Relaxed structures from a DFT study of these cases:
- an O vacancy with added S near the interface of amorphous Al2O3 on amorphous InGaZnO4
- an O vacancy near the interface of amorphous Al2O3 on amorphous InGaZnO4

They can include metastable forms and reference structures, such as a clean host or a free molecule. Learned potentials proposed many of the starting structures, and made any amorphous part.

A periodic cell (Al52Ga20In20O157SZn20), relaxed in HSE06:
270
Lattice="11 0 0 0 11 0 0 0 25.6374" pbc="T T T"
O 7.575 9.464 0.222
O 0.266 9.906 0.22
Ga 8.3 3.754 0.303
In 2.579 3.951 0.486
Zn 6.919 0.232 0.645
O 5.694 7.19 0.631
Zn 3.545 0.551 0.672
In 9.409 9.071 1.037
Ga 5.682 5.308 1.065
O 8.976 5.323 1.084
In 3.575 7.517 1.052
O 1.39 7.709 1.113
O 5.835 3.225 1.169
In 10.951 6.131 1.158
O 3.831 5.398 1.277
O 3.061 2.215 1.636
O 9.087 2.676 1.599
Zn 10.994 2.881 1.609
O 3.348 9.81 1.576
O 0.4 0.953 1.715
Zn 1.47 9.648 1.806
O 0.92 4.464 2.184
O 5.826 0.283 2.323
O 9.663 7.534 2.512
O 8.815 10.564 2.46
Ga 5.823 2.107 2.56
O 6.377 5.561 2.849
Zn 8.444 5.802 2.938
Ga 10.38 0.282 3.068
O 4.296 7.697 3.055
Ga 2.856 2.015 3.432
Zn 8.869 2.853 3.506
O 0.423 9.72 3.477
In 4.278 9.87 3.456
O 1.072 6.704 3.694
O 7.18 2.054 3.801
O 4.613 2.657 3.874
Ga 10.763 7.973 3.932
Zn 5.006 4.664 3.975
Ga 1.36 4.862 3.962
O 2.917 0.34 4.12
In 7.383 10.899 4.091
Zn 2.89 7.104 4.245
O 9.326 4.54 4.252
In 6.015 7.318 4.266
O 1.658 2.999 4.368
O 6.036 9.372 4.393
O 10.134 1.447 4.464
O 3.223 5.173 4.554
O 7.904 6.882 4.962
Zn 1.623 10.171 5.022
O 2.976 8.815 5.11
Ga 5.71 2.393 5.495
O 6.183 4.194 5.519
O 8.753 10.059 5.46
Zn 0.144 2.958 5.67
O 10.64 8.116 5.724
O 6.567 0.851 5.893
O 0.874 4.909 5.882
In 8.254 4.995 5.933
O 5.069 6.829 6.107
In 9.786 0.523 6.443
In 2.803 4.031 6.364
In 8.659 8.212 6.515
O 4.149 2.316 6.577
Zn 0.296 6.547 6.702
O 0.835 10.734 6.714
In 3.875 8.285 6.912
O 9.751 2.579 7.011
Zn 2.756 0.939 7.111
O 1.511 2.531 7.184
O 9.407 6.306 7.332
O 4.153 10.386 7.267
Zn 5.649 5.392 7.375
O 1.741 7.703 7.601
In 6.399 10.782 7.606
O 7.453 4.433 7.769
O 7.074 8.778 7.754
Ga 0.846 9.322 7.922
O 4.006 4.492 7.985
O 8.461 0.399 8.101
In 8.124 2.548 8.464
Ga 4.445 2.719 8.544
O 6.117 1.886 8.588
O 10.165 9.068 8.662
In 0.282 3.004 8.818
Zn 8.603 5.503 8.978
O 4.208 8.32 9.005
O 3.372 1.16 9.12
Ga 3.917 10.221 9.159
O 5.927 6.105 9.269
O 2.005 9.771 9.355
O 0.024 1.082 9.561
O 9.47 3.782 9.598
Zn 2.276 7.606 9.565
In 6.315 8.128 9.607
O 5.755 10.342 9.699
In 9.421 10.893 9.919
O 1.714 3.895 9.999
Zn 1.717 0.5 10.192
O 8.352 7.045 10.186
Ga 10.007 7.9 10.15
Zn 6.221 1.178 10.437
O 4.548 3.445 10.351
Ga 4.715 5.301 10.374
O 0.51 6.926 10.385
O 8.161 1.473 10.532
O 3.231 6.446 10.768
Ga 2.91 3.019 11.172
O 9.744 9.369 11.303
In 1.257 5.342 11.578
In 9.205 2.82 11.703
O 2.208 1.439 11.757
Zn 7.554 6.238 11.899
O 5.928 8.459 11.914
O 3.436 9.401 11.897
O 5.454 5.94 12.026
Ga 4.238 7.539 11.988
O 5.387 1.182 12.099
O 10.948 3.729 12.171
O 8.164 4.514 12.375
Zn 5.096 10.326 12.432
O 2.881 4.266 12.491
O 10.184 1.147 12.832
Ga 1.005 1.326 13.138
Ga 9.8 8.919 13.095
O 8.352 7.675 13.187
O 0.575 8.303 13.401
Ga 2.321 9.165 13.37
Zn 4.359 4.917 13.459
O 3.286 7.375 13.529
Ga 5.986 2.085 13.554
O 0.657 5.598 13.654
Ga 6.724 8.308 13.732
O 7.831 2.213 13.777
O 5.924 3.875 13.943
Al 10.994 4.017 13.917
Al 7.774 4.091 14.046
O 6.404 10.066 14.029
O 1.551 10.79 13.982
O 1.005 2.66 14.378
Al 0.675 7.002 14.613
O 9.491 9.918 14.585
In 9.313 1.052 14.79
O 9.469 3.94 14.843
S 4.72 1.217 15.149
O 7.455 5.584 15.058
O 5.753 7.572 15.224
O 3.098 9.23 15.152
Al 3.642 7.508 15.348
O 4.108 5.693 15.369
O 10.218 7.234 15.553
Al 6.289 10.757 15.634
Al 1.952 10.453 15.728
Al 5.816 5.718 15.84
O 1.957 6.805 15.755
O 2.952 3.474 15.949
Al 8.685 6.463 16.018
Al 9.843 8.956 16.039
O 7.84 0.311 16.233
Al 1.311 2.567 16.162
Al 2.384 5.114 16.161
O 2.109 1.028 16.408
O 10.467 1.919 16.403
O 0.625 4.309 16.425
O 8.216 8.206 16.382
O 0.452 9.656 16.412
Al 4.452 2.929 16.605
Al 9.799 3.606 16.693
O 5.716 4.138 16.805
O 5.586 9.675 16.814
Al 6.551 8.168 16.985
O 8.023 2.826 17.226
O 8.901 5.164 17.217
O 3.945 7.674 17.309
O 6.617 6.377 17.412
Al 7.265 4.352 17.637
O 2.724 10.177 17.707
Al 7.865 1.173 17.784
Al 4.197 9.321 17.842
O 2.545 5.263 17.92
O 4.205 2.025 18.063
Al 0.959 9.584 18.129
Al 2.561 1.064 18.224
O 1.464 2.573 18.165
Al 2.742 6.917 18.39
Al 1.085 4.348 18.535
O 6.44 0.547 18.649
O 10.221 3.497 18.555
O 1.362 7.954 18.607
O 10.178 9.092 18.616
O 9.296 0.825 18.768
Al 10.845 1.821 18.775
O 6.759 8.486 18.756
O 0.84 0.206 18.887
O 0.062 5.762 18.885
Al 7.194 6.774 19.194
Al 9.428 5.045 19.258
Al 10.666 7.437 19.312
O 7.443 4.737 19.356
O 8.918 6.827 19.4
Al 5.08 1.5 19.531
O 4.55 9.343 19.632
Al 9.466 10.316 19.678
Al 6.368 9.972 19.807
O 3.301 0.841 19.947
O 3.468 6.766 19.99
O 1.822 4.286 20.33
O 5.941 6.381 20.389
O 0.411 1.904 20.535
O 5.972 2.795 20.484
O 7.975 10.204 20.523
Al 0.959 0.186 20.768
Al 6.136 4.614 20.809
Al 4.855 7.767 20.763
O 5.562 0.345 20.907
O 2.023 9.727 20.86
O 9.764 4.696 20.977
O 0.092 7.452 21.032
Al 3.723 10.404 20.985
Al 2.932 5.473 21.052
O 10.413 10.382 21.119
Al 1.299 3.037 21.467
O 6.205 8.786 21.467
O 4.353 4.56 21.636
Al 6.594 1.656 21.829
Al 0.064 5.764 21.832
Al 1.64 8.159 21.785
O 3.627 8.319 22.006
Al 7.587 9.627 22.144
O 1.843 6.3 22.171
O 8.251 2.346 22.259
O 7.17 4.85 22.319
Al 8.851 4.198 22.41
O 2.674 2.453 22.496
O 0.997 0.424 22.575
O 0.471 4.009 22.652
O 3.854 10.938 22.775
Al 4.13 3.355 22.912
Al 10.591 10.227 22.896
O 6.994 0.111 23.023
O 9.044 9.072 23.003
O 5.595 2.383 23.135
O 9.786 5.928 23.111
Al 2.46 0.86 23.316
O 0.739 8.831 23.283
O 5.026 6.474 23.575
Al 4.147 7.942 23.628
Al 6.564 5.769 23.713
Al 5.345 10.851 23.732
Al 9.279 7.456 23.763
Al 8.691 1.72 23.87
O 9.977 0.527 24.192
O 9.31 3.539 24.2
O 7.579 7.162 24.19
O 5.365 9.145 24.249
Al 0.094 3.939 24.331
O 4.053 3.477 24.677
O 2.829 8.06 24.757
O 2.142 0.544 24.975
Al 5.707 2.65 25.02
Al 1.038 8.384 25.009
O 6.683 4.618 25.101
O 5.194 0.817 25.227
O 7.496 1.965 25.178
O 0.995 5.132 25.231
O 10.26 7.655 25.233
Al 6.556 8.223 25.185
O 0.569 2.569 25.324
Al 0.431 0.741 25.486

A periodic cell (Al52Ga20In20O158Zn20), relaxed in r2SCAN:
270
Lattice="11 0 0 0 11 0 0 0 25.6374" pbc="T T T"
Ga 8.296 3.765 0.327
O 7.608 9.514 0.255
O 0.312 9.946 0.273
In 2.589 3.966 0.49
Zn 6.904 0.283 0.596
Zn 3.64 0.53 0.683
O 5.737 7.202 0.68
Ga 5.713 5.314 1.121
O 8.979 5.346 1.087
In 3.597 7.518 1.096
O 1.41 7.725 1.143
In 9.435 9.107 1.131
O 5.92 3.254 1.202
In 10.96 6.162 1.164
O 3.856 5.401 1.328
O 3.385 9.754 1.532
O 3.127 2.223 1.591
O 9.057 2.669 1.627
Zn 10.96 2.902 1.667
O 0.434 0.992 1.769
Zn 1.519 9.644 1.867
O 5.649 0.328 2.126
O 0.916 4.482 2.184
Ga 5.819 2.084 2.573
O 9.708 7.518 2.586
O 8.872 10.505 2.651
O 6.412 5.565 2.918
Zn 8.475 5.783 2.953
Ga 10.449 0.296 3.146
O 4.356 7.716 3.129
Ga 2.896 1.993 3.374
In 4.441 9.899 3.371
Zn 8.795 2.801 3.535
O 0.492 9.715 3.545
O 1.144 6.717 3.76
O 7.127 1.907 3.885
O 4.624 2.649 3.898
O 2.995 0.297 4.011
Ga 1.376 4.848 3.954
Ga 10.82 7.97 4.016
Zn 5.037 4.66 4.057
O 1.689 2.948 4.319
O 9.24 4.503 4.26
In 6.097 7.343 4.332
Zn 2.951 7.131 4.35
O 6.197 9.421 4.357
O 10.037 1.462 4.479
In 7.636 10.899 4.468
O 3.229 5.168 4.58
Zn 1.759 10.215 5.019
O 7.967 6.924 5.1
O 3.101 8.844 5.228
Ga 5.719 2.278 5.529
Zn 0.047 2.763 5.572
O 6.184 4.091 5.573
O 0.769 4.739 5.81
O 10.742 8.056 5.832
O 8.926 10.085 5.875
In 8.195 4.962 5.972
O 6.596 0.803 6.166
O 5.171 6.782 6.188
In 2.743 3.865 6.261
O 4.098 2.163 6.566
Zn 0.274 6.352 6.663
In 8.72 8.172 6.759
O 0.986 10.62 6.752
In 3.989 8.256 7.006
O 1.402 2.389 7.071
O 9.627 2.502 7.104
In 9.92 0.363 7.151
Zn 2.71 0.795 7.272
O 9.427 6.174 7.387
Zn 5.589 5.356 7.519
O 1.831 7.392 7.532
Ga 0.875 8.991 7.667
O 4.111 10.322 7.699
O 3.896 4.449 7.912
O 7.384 4.442 7.851
O 6.998 8.706 7.958
In 6.28 10.767 7.985
O 10.176 8.861 8.425
In 7.958 2.54 8.544
Ga 4.347 2.716 8.462
O 8.297 0.349 8.559
O 5.957 1.838 8.744
In 0.167 3.003 8.653
Zn 8.566 5.503 9.046
O 4.187 7.982 9.092
O 10.81 0.945 9.197
O 3.071 1.496 9.214
O 1.874 9.544 9.243
O 5.956 5.877 9.532
Zn 2.25 7.221 9.459
Ga 3.771 9.753 9.586
O 9.45 3.808 9.655
In 6.328 7.923 9.78
Zn 1.466 0.283 9.892
O 1.449 3.801 10.022
Ga 10.098 7.987 10.067
O 5.575 10.214 10.08
O 8.524 6.991 10.326
O 4.518 3.335 10.378
O 0.53 6.918 10.441
In 9.257 0.321 10.497
O 7.851 1.873 10.723
Ga 4.782 5.115 10.691
Zn 5.906 1.794 10.765
Ga 2.753 2.67 10.844
O 3.121 6.201 10.866
O 9.781 9.464 11.245
O 1.897 1.148 11.517
O 3.322 9.492 11.542
In 1.269 5.208 11.62
In 9.157 3.2 11.698
O 5.723 8.056 11.851
Zn 5.104 10.342 12.075
Zn 8.619 6.152 12.186
Ga 4.094 7.178 12.183
O 10.096 1.354 12.327
O 5.077 1.287 12.374
O 2.562 3.659 12.404
O 7.732 4.504 12.465
O 10.377 4.742 12.495
O 4.958 5.556 12.488
Ga 2.121 9.284 12.931
Ga 0.901 1.345 12.995
Ga 9.729 9.054 13.057
O 8.333 7.822 13.179
O 0.442 8.306 13.273
O 3.013 7.737 13.526
Ga 6.556 8.163 13.544
Zn 3.855 4.268 13.611
O 6.036 9.905 13.802
O 7.564 2.123 13.89
O 1.56 10.776 13.872
Ga 5.72 1.88 14
O 1.32 5.448 13.971
Al 7.53 3.958 14.142
O 0.546 2.584 14.274
Al 10.782 4.466 14.305
O 5.663 3.794 14.377
O 9.589 10.293 14.36
Al 0.656 7.035 14.489
In 9.298 1.391 14.785
O 9.239 3.686 14.902
O 10.087 6.337 14.874
O 5.565 7.396 14.916
O 7.378 5.503 15.107
O 3.811 5.75 15.185
O 3.467 9.505 15.227
Al 5.093 10.314 15.234
Al 3.586 7.601 15.335
O 5.006 1.003 15.357
Al 5.592 5.554 15.351
Al 1.999 10.504 15.645
O 2.837 3.542 15.701
Al 2.111 5.237 15.736
O 1.792 7.097 15.828
Al 8.671 6.468 15.94
Al 1.233 2.591 16.031
O 0.455 4.338 16.121
Al 9.598 9.797 16.1
O 8.547 8.308 16.19
O 2.125 1.096 16.273
O 0.422 9.795 16.326
O 8.47 0.119 16.486
O 10.499 1.972 16.593
O 5.655 9.559 16.747
Al 9.695 3.615 16.774
O 5.499 4.597 16.95
Al 3.936 3.769 17.089
Al 6.972 8.425 17.083
O 7.906 2.925 17.217
O 8.963 5.222 17.208
O 3.89 7.658 17.234
O 6.974 6.67 17.408
Al 7.199 4.61 17.559
O 2.787 10.239 17.633
O 2.612 5.139 17.682
Al 7.906 1.217 17.774
Al 4.225 9.272 17.812
O 4.184 2.34 18.03
O 1.523 2.683 18.035
Al 2.621 1.151 18.098
Al 0.97 9.672 18.054
Al 2.683 6.877 18.261
O 1.397 8.046 18.539
O 6.435 0.619 18.584
O 10.296 3.595 18.562
Al 1.133 4.353 18.631
O 10.22 9.24 18.642
Al 10.876 1.868 18.672
O 0.908 0.298 18.807
O 0.205 5.848 18.829
O 7.063 8.732 18.814
O 9.292 0.994 18.898
Al 9.489 5.14 19.223
Al 7.329 6.93 19.204
O 7.496 4.874 19.316
Al 10.753 7.551 19.294
Al 5.128 1.655 19.426
O 9.053 6.916 19.423
O 4.628 9.37 19.584
Al 9.472 10.439 19.721
O 3.389 0.923 19.791
Al 6.426 10.123 19.821
O 3.461 6.766 19.866
O 1.914 4.309 20.309
O 5.996 6.516 20.323
O 6.041 2.899 20.431
O 0.51 1.981 20.451
O 7.999 10.409 20.614
Al 1.01 0.258 20.725
Al 4.867 7.843 20.724
Al 6.21 4.725 20.761
O 2.123 9.826 20.844
O 5.566 0.466 20.857
O 9.835 4.787 20.949
Al 3.803 10.564 20.899
Al 2.978 5.549 21.04
O 0.186 7.54 21.013
O 10.487 10.435 21.114
Al 1.348 3.071 21.479
O 6.218 8.89 21.464
O 4.418 4.661 21.599
Al 6.633 1.747 21.804
Al 0.1 5.856 21.844
Al 1.712 8.24 21.792
O 3.644 8.246 22.001
O 8.308 2.406 22.246
O 1.871 6.32 22.172
Al 7.611 9.702 22.176
O 7.24 4.943 22.283
Al 8.916 4.255 22.388
O 1.049 0.536 22.54
O 2.754 2.519 22.479
O 0.481 4.027 22.651
O 3.889 10.971 22.723
Al 4.187 3.469 22.904
Al 10.649 10.307 22.897
O 6.989 0.177 23.026
O 9.083 9.134 23.006
O 5.666 2.527 23.1
O 9.823 6.011 23.104
Al 2.519 0.918 23.315
O 0.802 8.917 23.294
O 5.06 6.461 23.612
Al 4.17 7.921 23.642
Al 6.618 5.795 23.722
Al 5.357 10.849 23.712
Al 9.299 7.524 23.789
Al 8.743 1.778 23.867
O 10.036 0.581 24.196
O 9.344 3.591 24.208
O 7.605 7.207 24.217
Al 0.127 3.962 24.346
O 5.383 9.151 24.263
O 4.086 3.546 24.675
O 2.847 8.048 24.764
O 2.196 0.575 24.975
Al 5.743 2.716 24.999
Al 1.072 8.43 25.035
O 5.199 0.887 25.139
O 6.708 4.627 25.093
O 7.527 1.992 25.165
O 1.019 5.182 25.221
Al 6.583 8.255 25.233
O 10.281 7.715 25.258
O 0.603 2.608 25.371
Al 0.495 0.773 25.533
